Relaxed structures from a DFT study of an As dangling bond (backed by one As, one Ga and one In) near the interface of Al2O3 on As-terminated In0.5Ga0.5As(001)

They can include metastable forms and reference structures, such as a clean host or a free molecule. Learned potentials proposed many of the starting structures, and made any amorphous part.

A reaction's end (Al58As56FGa24H4In24O81, net moment 1 μB), relaxed in HSE06:
248
Lattice="11.849 0 0 0 11.7451 0 -0.5169 -0.4714 31.2563" pbc="T T T"
As 0.928 0.74 0.226
As 7.951 2.077 0.236
As 4.156 4.721 0.207
As 8.118 7.749 0.273
As 10.658 4.845 0.403
H 5.259 5.751 0.399
As 0.668 6.507 0.498
As 3.46 9.344 0.645
As 9.596 9.698 0.65
In 11.81 2.765 1.56
In 5.792 8.732 1.556
Ga 2.656 11.478 1.601
Ga 8.523 0.012 1.747
In 5.721 2.947 1.678
Ga 2.63 5.729 1.896
Ga 9.009 5.943 1.863
In 11.695 8.618 1.88
As 4.113 1.315 3.013
As 10.09 1.398 3.105
As 7.384 4.419 3.108
As 4.192 7.203 3.18
As 7.248 10.185 3.208
As 1.415 4.13 3.293
As 1.393 10.143 3.298
As 10.143 7.296 3.512
In 5.657 -0.069 4.643
Ga 8.692 2.841 4.576
Ga 2.847 2.737 4.674
In 5.718 5.729 4.687
Ga 2.807 8.651 4.673
In 11.591 11.632 4.663
In 11.722 5.658 4.776
Ga 8.651 8.764 4.764
As 1.415 1.309 6.127
As 7.318 1.378 6.08
As 4.127 10.167 6.144
As 4.172 4.22 6.161
As 10.026 4.244 6.158
As 1.448 7.202 6.17
As 7.28 7.241 6.161
As 10.042 10.198 6.197
Ga 8.669 -0.071 7.599
In 5.762 2.79 7.645
In 11.674 2.794 7.598
Ga 2.794 5.718 7.6
Ga 8.672 5.767 7.601
In 5.713 8.715 7.644
In 11.662 8.678 7.613
Ga 2.759 11.603 7.626
As 4.143 1.325 9.099
As 10.061 1.35 9.069
As 1.4 4.29 9.068
As 7.319 4.311 9.099
As 4.128 7.194 9.072
As 10.04 7.226 9.082
As 1.395 10.148 9.102
As 7.326 10.2 9.081
Ga 2.774 2.828 10.529
Ga 8.715 2.837 10.517
In 11.625 5.736 10.539
Ga 2.753 8.636 10.54
In 5.755 -0.11 10.596
In 11.652 -0.106 10.554
In 5.695 5.754 10.581
Ga 8.681 8.725 10.552
As 1.372 1.42 11.996
As 7.358 1.425 12.024
As 10.071 4.24 12.034
As 1.347 7.194 12.018
As 7.286 7.253 12.013
As 4.171 10.08 11.971
As 10.073 10.182 12.037
As 4.12 4.26 12.061
Ga 2.79 -0.127 13.289
Ga 8.639 5.723 13.393
Ga 8.766 -0.004 13.473
Ga 2.668 5.692 13.49
In -0.204 8.69 13.519
In -0.172 2.85 13.599
In 5.784 2.856 13.56
In 5.707 8.664 13.583
As 4.126 1.27 14.797
As 1.436 10.276 14.798
As 9.972 7.14 14.87
As 3.98 7.156 14.942
As 7.361 10.312 14.868
As 10.113 1.397 15.131
As 7.307 4.436 15.052
As 1.368 4.299 15.162
Ga 8.588 8.682 16.222
Ga 2.735 8.826 16.324
In 5.595 -0.181 16.387
Ga 2.782 2.576 16.412
In 0.024 -0.044 16.532
Ga 8.7 2.978 16.494
In 5.482 5.723 16.542
In 11.569 5.893 16.545
As 6.524 7.96 17.532
As 10.733 9.479 17.468
H 8.436 0.345 17.743
As 4.585 3.531 17.742
As 0.776 7.979 17.742
As 2.18 0.614 17.826
As 7.319 1.378 17.758
As 4.652 9.613 17.859
As 10.001 4.536 18.233
Al 3.03 3.946 19.444
H 1.506 9.051 19.459
O 9.676 11.422 19.732
O 1.423 4.646 19.752
O 6.902 5.91 19.844
O -0.021 1.956 19.928
Al -0.16 3.746 19.852
Al 6.932 7.838 19.928
Al 8.658 5.714 19.986
Al 1.565 1.084 20.134
F 1.825 9.679 20.106
Al 7.452 1.75 20.186
O 6.959 9.608 20.181
O 4.535 0.349 20.33
O 8.808 7.495 20.394
Al 10.398 1.026 20.481
O 9.13 2.312 20.499
Al 8.352 10.661 20.505
O 3.842 5.154 20.557
Al 5.635 10.807 20.611
O 2.768 2.502 20.659
O 6.09 2.789 20.721
Al 4.502 1.948 20.805
O 7.147 0.159 20.915
Al 5.487 5.748 20.886
Al 2.141 5.825 21.045
O 5.465 7.513 21.098
O 1.091 0.07 21.464
O 2.663 7.467 21.454
O 11.162 3.85 21.576
O 8.762 4.939 21.602
O 0.4 6.368 21.61
Al 9.841 8.242 21.696
O -0.314 8.876 21.862
O 9.124 9.867 21.885
Al 9.358 3.293 22.007
Al 4.146 8.317 22.021
O 4.757 10.031 22.019
O 10.443 0.743 22.269
Al 0.678 10.397 22.34
O 6.259 5.117 22.407
Al 1.095 7.84 22.384
O 4.425 2.651 22.521
Al 6.195 3.319 22.475
O 2.013 4.762 22.504
O 7.809 2.537 22.642
Al 0.211 4.958 22.632
Al 2.733 3.208 22.774
Al 7.943 5.86 22.928
O 9.255 7.152 22.996
O 1.947 9.39 23.023
Al 9.742 10.868 23.201
Al 11.449 1.802 23.3
O 1.245 2.465 23.319
Al 4.807 10.972 23.583
O 5.907 0.745 23.749
O 10.139 2.975 23.657
O 4.117 7.722 23.73
O 11.41 10.721 23.799
O 8.478 0.006 24.028
Al 7.49 1.471 24.02
O 3.557 0.509 24.125
O 1.239 7.304 24.092
O 6.137 3.153 24.322
O -0.386 5.158 24.318
O 7.087 6.986 24.279
Al 4.653 1.935 24.445
O 8.345 4.822 24.381
O 6.137 10 24.377
O 9.044 9.408 24.53
O 3.237 3.288 24.626
Al 8.799 7.691 24.643
Al 2.585 8.566 24.559
Al 5.385 7.165 24.803
Al 9.989 4.254 24.886
O 3.773 9.963 24.851
O 0.002 1.363 24.979
Al 7.721 10.427 24.962
Al 6.693 4.65 25.1
Al 1.53 2.372 25.211
O 5.104 5.462 25.274
Al 0.821 6.094 25.319
Al -0.12 -0.312 25.382
Al 3.031 -0.306 25.672
O 7.911 1.66 25.809
Al 3.597 4.6 25.818
O 2.472 5.884 25.945
O 1.365 10.724 25.934
O 9.582 6.964 25.972
Al 5.324 9.836 25.994
O 0.99 3.654 26.25
O 2.471 1.288 26.284
O 4.953 1.97 26.265
O 5.332 8.079 26.327
O 2.242 8.423 26.317
O 9.88 3.432 26.443
O 10.346 0.038 26.482
Al 9.534 1.651 26.606
O 7.114 10.236 26.597
Al 6.569 2.341 26.75
O 6.833 4.103 26.747
O 0.308 6.701 26.912
O 4.423 11.097 26.881
Al 10.599 7.54 27.251
O 11.157 9.239 27.268
Al 1.149 9.54 27.34
Al 3.509 2.022 27.537
O 3.514 3.842 27.459
Al 2.156 6.972 27.473
Al 1.119 3.64 27.982
Al 10.644 10.815 27.987
Al 5.214 7.606 28.059
Al 9.703 3.698 28.295
Al 6.768 4.839 28.349
O 3.841 6.513 28.251
Al 7.702 10.008 28.257
O 9.386 1.924 28.372
O 6.911 2.017 28.414
O 6.598 6.573 28.44
O 8.414 8.457 28.388
O 0.483 11.108 28.381
O 1.867 2.114 28.622
Al 4.764 11.208 28.643
O 11.362 4.089 28.681
O 1.691 5.273 28.709
O 1.793 8.437 28.656
O 9.061 11.109 28.707
O 8.476 4.903 28.758
O 10.351 6.746 28.839
O 4.716 9.145 28.793
O 4.467 1.326 28.898
Al 3.622 4.879 28.976
O 6.56 11.164 29.01
Al 8.45 6.851 29.103
Al 8.006 0.798 29.196
O 5.436 4.086 29.213
O 2.994 11.029 29.195
Al -0.079 5.716 29.346
Al 1.566 0.444 29.351
Al 3.072 9.267 29.588
Al 5.685 2.344 29.685
H 9.489 9.441 30.476

A reaction's end (Al58As56FGa24H4In24O81, net moment 1 μB), relaxed in HSE06:
248
Lattice="11.849 0 0 0 11.7451 0 -0.5169 -0.4714 31.2563" pbc="T T T"
As 0.93 0.741 0.243
As 7.966 2.077 0.233
As 4.158 4.693 0.215
As 10.64 4.799 0.34
As 0.627 6.484 0.34
As 8.149 7.707 0.275
H 5.235 5.742 0.45
As 9.597 9.68 0.634
As 4.012 9.934 0.668
In 11.79 2.769 1.562
Ga 8.541 -0.001 1.725
In 5.751 2.947 1.656
In 5.976 8.593 1.709
Ga 2.544 5.682 1.801
In 11.69 8.547 1.815
Ga 2.616 11.665 1.754
Ga 9.049 5.897 1.855
As 4.167 1.37 3.088
As 10.095 1.378 3.099
As 7.405 4.403 3.098
As 4.117 7.189 3.096
As 1.407 10.078 3.238
As 1.405 4.125 3.29
As 7.323 10.192 3.269
As 10.168 7.271 3.501
Ga 8.703 2.815 4.585
In 5.725 5.737 4.633
In 11.614 11.598 4.63
Ga 2.858 2.767 4.702
Ga 2.817 8.64 4.674
In 5.678 11.647 4.681
In 11.726 5.64 4.79
Ga 8.709 8.741 4.796
As 1.439 1.271 6.101
As 7.346 1.349 6.094
As 7.296 7.212 6.139
As 4.144 10.123 6.145
As 4.205 4.235 6.152
As 10.043 4.205 6.159
As 1.475 7.17 6.165
As 10.104 10.167 6.209
In 11.689 2.736 7.594
In 5.777 2.764 7.648
Ga 2.815 5.688 7.615
Ga 8.677 5.718 7.6
In 11.697 8.631 7.64
Ga 2.77 11.562 7.627
Ga 8.701 11.629 7.609
In 5.734 8.666 7.652
As 4.167 1.269 9.086
As 10.09 1.294 9.074
As 1.426 4.224 9.053
As 7.34 4.263 9.104
As 4.159 7.141 9.078
As 10.063 7.162 9.075
As 1.432 10.096 9.114
As 7.354 10.143 9.075
Ga 2.788 2.752 10.532
Ga 8.733 2.772 10.525
In 11.641 5.649 10.54
In 5.713 5.692 10.601
Ga 2.788 8.571 10.558
Ga 8.704 8.659 10.558
In 5.771 11.566 10.602
In 11.67 11.569 10.569
As 1.402 1.329 12.005
As 7.376 1.352 12.018
As 10.103 4.146 12.04
As 1.383 7.099 12.002
As 7.319 7.178 12.017
As 4.215 9.987 11.989
As 10.086 10.111 12.037
As 4.143 4.171 12.053
Ga 2.817 11.511 13.304
Ga 8.678 5.642 13.398
Ga 8.767 -0.081 13.494
Ga 2.689 5.585 13.493
In -0.187 8.583 13.487
In -0.167 2.722 13.624
In 5.79 2.761 13.571
In 5.761 8.575 13.628
As 4.164 1.149 14.805
As 1.432 10.159 14.79
As 4.044 6.999 14.943
As 9.985 7.072 14.857
As 7.409 10.225 14.902
As 7.366 4.304 15.044
As 10.123 1.275 15.162
As 1.39 4.169 15.16
Ga 2.889 8.785 16.248
Ga 8.765 8.696 16.291
In 5.685 -0.222 16.447
Ga 2.721 2.344 16.406
In 11.508 5.706 16.496
Ga 8.704 2.842 16.552
In 5.619 5.609 16.56
In -0.085 11.429 16.586
As 0.716 7.941 17.446
As 6.578 7.912 17.5
As 2.124 0.397 17.793
As 4.478 3.353 17.77
As 4.661 9.524 17.814
H 8.427 0.314 17.882
As 7.317 1.345 17.915
H 2.835 6.224 17.86
As 10.63 9.399 17.859
As 10.01 4.455 18.273
Al 3.015 4.921 18.764
F 1.062 7.642 19.177
O 9.644 -0.273 19.739
O 1.455 4.691 19.684
O 6.892 5.954 19.838
O 0.03 1.916 19.935
Al 4.433 2.054 19.948
Al -0.052 3.713 19.857
Al 6.934 7.895 19.916
O 4.711 0.374 19.965
Al 8.646 5.746 19.966
Al 1.568 0.947 20.105
O 6.94 9.675 20.145
O 3.84 5.393 20.353
O 8.793 7.522 20.383
Al 10.416 1.044 20.477
Al 7.417 1.811 20.485
O 9.156 2.333 20.491
Al 8.348 10.696 20.523
O 2.761 2.187 20.728
O 5.936 2.836 20.653
Al 5.661 10.895 20.656
Al 5.471 5.832 20.867
Al 2.144 5.858 21.029
O 7.162 0.16 21.08
O 5.499 7.595 21.139
O 1.081 -0.239 21.276
O 11.199 3.805 21.589
O 8.766 4.976 21.584
O 2.649 7.509 21.555
O 0.422 6.33 21.689
Al 9.842 8.256 21.676
O 9.149 9.89 21.878
Al 9.35 3.336 21.959
O -0.319 8.816 21.953
O 4.682 10.126 22.006
Al 4.149 8.357 22.058
O 10.499 0.758 22.265
Al 2.677 2.998 22.334
O 7.682 2.523 22.44
Al 6.016 3.347 22.409
O 2.068 4.648 22.37
O 6.229 5.154 22.382
Al 0.616 10.329 22.415
Al 1.077 7.769 22.522
Al 0.295 4.885 22.646
O 4.366 2.794 22.704
Al 7.916 5.898 22.9
O 9.228 7.188 22.976
O 1.86 9.346 23.166
Al 9.717 10.913 23.205
Al 11.42 1.874 23.305
O 1.254 2.454 23.276
O 10.021 2.962 23.631
Al 4.745 11.036 23.597
O 5.839 0.774 23.781
O 4.126 7.764 23.776
O 11.383 10.782 23.841
O 8.424 0.077 23.963
Al 7.411 1.552 23.963
O 3.481 0.545 24.148
O 1.269 7.169 24.228
O 6.238 3.141 24.319
O -0.363 5.072 24.32
O 7.088 7.04 24.271
Al 4.563 2.027 24.406
O 8.343 4.87 24.357
O 6.083 10.024 24.357
O 8.997 9.484 24.519
Al 8.784 7.757 24.604
Al 2.572 8.528 24.636
O 3.212 3.313 24.826
Al 9.961 4.262 24.845
Al 5.405 7.197 24.821
O 3.728 9.991 24.89
Al 7.66 10.511 24.914
O -0.012 1.492 25.012
Al 6.714 4.656 25.085
Al 1.594 2.489 25.179
O 5.148 5.488 25.294
Al -0.104 -0.203 25.386
Al 0.881 5.851 25.457
Al 2.989 -0.26 25.691
O 7.918 1.667 25.788
Al 3.657 4.633 25.876
O 9.604 7.035 25.923
Al 5.286 9.879 25.982
O 1.331 10.772 25.985
O 2.57 5.95 26.069
O 1.009 3.85 26.217
O 2.409 1.331 26.328
O 4.947 1.982 26.265
O 5.33 8.12 26.349
O 9.876 3.466 26.417
O 2.212 8.465 26.407
O 10.354 0.079 26.481
Al 9.532 1.687 26.573
O 7.076 10.323 26.568
Al 6.57 2.348 26.706
O 6.845 4.111 26.738
O 4.387 11.131 26.902
O 0.311 6.614 27.076
Al 10.606 7.576 27.202
O 11.159 9.257 27.294
Al 1.134 9.591 27.39
Al 3.531 2.052 27.507
O 3.535 3.866 27.526
Al 2.222 7.013 27.536
Al 1.163 3.692 27.98
Al 10.625 10.848 27.97
Al 5.258 7.644 28.076
Al 7.656 10.08 28.223
Al 9.721 3.733 28.265
Al 6.788 4.829 28.338
O 9.395 1.961 28.353
O 6.907 2.054 28.392
O 3.882 6.573 28.357
O 6.613 6.565 28.421
O 8.286 8.514 28.408
O 0.452 11.131 28.429
O 1.832 2.155 28.637
O -0.469 4.167 28.611
Al 4.754 11.265 28.642
O 8.491 4.924 28.742
O 1.757 5.297 28.736
O 1.783 8.459 28.748
O 9.043 11.144 28.687
O 10.281 6.828 28.792
O 4.726 9.176 28.818
O 4.447 1.363 28.911
Al 3.655 4.907 29.015
Al 8.416 6.885 29.041
O 6.54 11.228 29.008
Al -0.045 5.851 29.083
Al 8.016 0.849 29.164
O 2.975 11.057 29.206
Al 1.551 0.491 29.348
O 5.466 4.117 29.252
Al 3.092 9.303 29.576
Al 5.691 2.366 29.666
H 9.446 9.418 30.447
